Relaxed structures: Li2NbSe2

Biaxial strain was applied to Li2NbSe2 in the (001) plane. Positive strain is tensile. Indices refer to the conventional cell of the ordered crystal (P-4m2). The atoms and the rest of the lattice relaxed, so that the only stress is the imposed one.

Li2NbSe2 (P-4m2), relaxed in r2SCAN (VASP):
{"group": "P-4m2", "cell": {"a": 4.171, "c": 5.882}, "sites": [["Li", "1c", 0.5, 0.5, 0.5], ["Li", "1d", 0, 0, 0.5], ["Nb", "1a", 0, 0, 0], ["Se", "2g", 0, 0.5, 0.7537]]}

Li2NbSe2 (P-4m2), relaxed in PBEsol (GPAW):
{"group": "P-4m2", "cell": {"a": 4.131, "c": 5.888}, "sites": [["Li", "1c", 0.5, 0.5, 0.5], ["Li", "1d", 0, 0, 0.5], ["Nb", "1a", 0, 0, 0], ["Se", "2g", 0, 0.5, 0.7567]]}

Li2NbSe2 (P-4m2), relaxed in BLYP (VASP):
{"group": "P-4m2", "cell": {"a": 4.305, "c": 5.925}, "sites": [["Li", "1c", 0.5, 0.5, 0.5], ["Li", "1d", 0, 0, 0.5], ["Nb", "1a", 0, 0, 0], ["Se", "2g", 0, 0.5, 0.7551]]}

Li2NbSe2 (P-4m2), relaxed in rSCAN (VASP):
{"group": "P-4m2", "cell": {"a": 4.177, "c": 5.868}, "sites": [["Li", "1c", 0.5, 0.5, 0.5], ["Li", "1d", 0, 0, 0.5], ["Nb", "1a", 0, 0, 0], ["Se", "2g", 0, 0.5, 0.7541]]}

Li2NbSe2 (P-4m2), +0.8% biaxial strain in the (001) plane, relaxed in r2SCAN (VASP):
{"group": "P-4m2", "cell": {"a": 4.203, "c": 5.841}, "sites": [["Li", "1c", 0.5, 0.5, 0.5], ["Li", "1d", 0, 0, 0.5], ["Nb", "1a", 0, 0, 0], ["Se", "2g", 0, 0.5, 0.7549]]}

Li2NbSe2 (P-4m2), +0.8% biaxial strain in the (001) plane, relaxed in PBEsol (GPAW):
{"group": "P-4m2", "cell": {"a": 4.163, "c": 5.846}, "sites": [["Li", "1c", 0.5, 0.5, 0.5], ["Li", "1d", 0, 0, 0.5], ["Nb", "1a", 0, 0, 0], ["Se", "2g", 0, 0.5, 0.7581]]}

Li2NbSe2 (P-4m2), +0.8% biaxial strain in the (001) plane, relaxed in BLYP (VASP):
{"group": "P-4m2", "cell": {"a": 4.339, "c": 5.886}, "sites": [["Li", "1c", 0.5, 0.5, 0.5], ["Li", "1d", 0, 0, 0.5], ["Nb", "1a", 0, 0, 0], ["Se", "2g", 0, 0.5, 0.7564]]}

Li2NbSe2 (P-4m2), +0.8% biaxial strain in the (001) plane, relaxed in rSCAN (VASP):
{"group": "P-4m2", "cell": {"a": 4.21, "c": 5.821}, "sites": [["Li", "1c", 0.5, 0.5, 0.5], ["Li", "1d", 0, 0, 0.5], ["Nb", "1a", 0, 0, 0], ["Se", "2g", 0, 0.5, 0.7554]]}

Li2NbSe2 (P-4m2), +1.6% biaxial strain in the (001) plane, relaxed in r2SCAN (VASP):
{"group": "P-4m2", "cell": {"a": 4.236, "c": 5.802}, "sites": [["Li", "1c", 0.5, 0.5, 0.5], ["Li", "1d", 0, 0, 0.5], ["Nb", "1a", 0, 0, 0], ["Se", "2g", 0, 0.5, 0.7563]]}

Li2NbSe2 (P-4m2), +1.6% biaxial strain in the (001) plane, relaxed in PBEsol (GPAW):
{"group": "P-4m2", "cell": {"a": 4.196, "c": 5.805}, "sites": [["Li", "1c", 0.5, 0.5, 0.5], ["Li", "1d", 0, 0, 0.5], ["Nb", "1a", 0, 0, 0], ["Se", "2g", 0, 0.5, 0.7595]]}

Li2NbSe2 (P-4m2), +1.6% biaxial strain in the (001) plane, relaxed in BLYP (VASP):
{"group": "P-4m2", "cell": {"a": 4.374, "c": 5.848}, "sites": [["Li", "1c", 0.5, 0.5, 0.5], ["Li", "1d", 0, 0, 0.5], ["Nb", "1a", 0, 0, 0], ["Se", "2g", 0, 0.5, 0.7577]]}

Li2NbSe2 (P-4m2), +1.6% biaxial strain in the (001) plane, relaxed in rSCAN (VASP):
{"group": "P-4m2", "cell": {"a": 4.244, "c": 5.78}, "sites": [["Li", "1c", 0.5, 0.5, 0.5], ["Li", "1d", 0, 0, 0.5], ["Nb", "1a", 0, 0, 0], ["Se", "2g", 0, 0.5, 0.7566]]}

Li2NbSe2 (P-4m2), +2.4% biaxial strain in the (001) plane, relaxed in r2SCAN (VASP):
{"group": "P-4m2", "cell": {"a": 4.27, "c": 5.761}, "sites": [["Li", "1c", 0.5, 0.5, 0.5], ["Li", "1d", 0, 0, 0.5], ["Nb", "1a", 0, 0, 0], ["Se", "2g", 0, 0.5, 0.7576]]}

Li2NbSe2 (P-4m2), +2.4% biaxial strain in the (001) plane, relaxed in PBEsol (GPAW):
{"group": "P-4m2", "cell": {"a": 4.23, "c": 5.766}, "sites": [["Li", "1c", 0.5, 0.5, 0.5], ["Li", "1d", 0, 0, 0.5], ["Nb", "1a", 0, 0, 0], ["Se", "2g", 0, 0.5, 0.7609]]}

Li2NbSe2 (P-4m2), +2.4% biaxial strain in the (001) plane, relaxed in BLYP (VASP):
{"group": "P-4m2", "cell": {"a": 4.408, "c": 5.809}, "sites": [["Li", "1c", 0.5, 0.5, 0.5], ["Li", "1d", 0, 0, 0.5], ["Nb", "1a", 0, 0, 0], ["Se", "2g", 0, 0.5, 0.7593]]}

Li2NbSe2 (P-4m2), +2.4% biaxial strain in the (001) plane, relaxed in rSCAN (VASP):
{"group": "P-4m2", "cell": {"a": 4.277, "c": 5.745}, "sites": [["Li", "1c", 0.5, 0.5, 0.5], ["Li", "1d", 0, 0, 0.5], ["Nb", "1a", 0, 0, 0], ["Se", "2g", 0, 0.5, 0.758]]}

Li2NbSe2 (P-4m2), +2.4% biaxial strain in the (001) plane, other dimensions held, relaxed in r2SCAN (VASP):
{"group": "P-4m2", "cell": {"a": 4.27, "c": 5.884}, "sites": [["Li", "1c", 0.5, 0.5, 0.5], ["Li", "1d", 0, 0, 0.5], ["Nb", "1a", 0, 0, 0], ["Se", "2g", 0, 0.5, 0.7592]]}

Li2NbSe2 (P-4m2), +2.4% biaxial strain in the (001) plane, other dimensions held, relaxed in PBEsol (GPAW):
{"group": "P-4m2", "cell": {"a": 4.23, "c": 5.89}, "sites": [["Li", "1c", 0.5, 0.5, 0.5], ["Li", "1d", 0, 0, 0.5], ["Nb", "1a", 0, 0, 0], ["Se", "2g", 0, 0.5, 0.7627]]}

Li2NbSe2 (P-4m2), +2.4% biaxial strain in the (001) plane, other dimensions held, relaxed in BLYP (VASP):
{"group": "P-4m2", "cell": {"a": 4.408, "c": 5.925}, "sites": [["Li", "1c", 0.5, 0.5, 0.5], ["Li", "1d", 0, 0, 0.5], ["Nb", "1a", 0, 0, 0], ["Se", "2g", 0, 0.5, 0.7605]]}

Li2NbSe2 (P-4m2), +2.4% biaxial strain in the (001) plane, other dimensions held, relaxed in rSCAN (VASP):
{"group": "P-4m2", "cell": {"a": 4.277, "c": 5.868}, "sites": [["Li", "1c", 0.5, 0.5, 0.5], ["Li", "1d", 0, 0, 0.5], ["Nb", "1a", 0, 0, 0], ["Se", "2g", 0, 0.5, 0.7597]]}
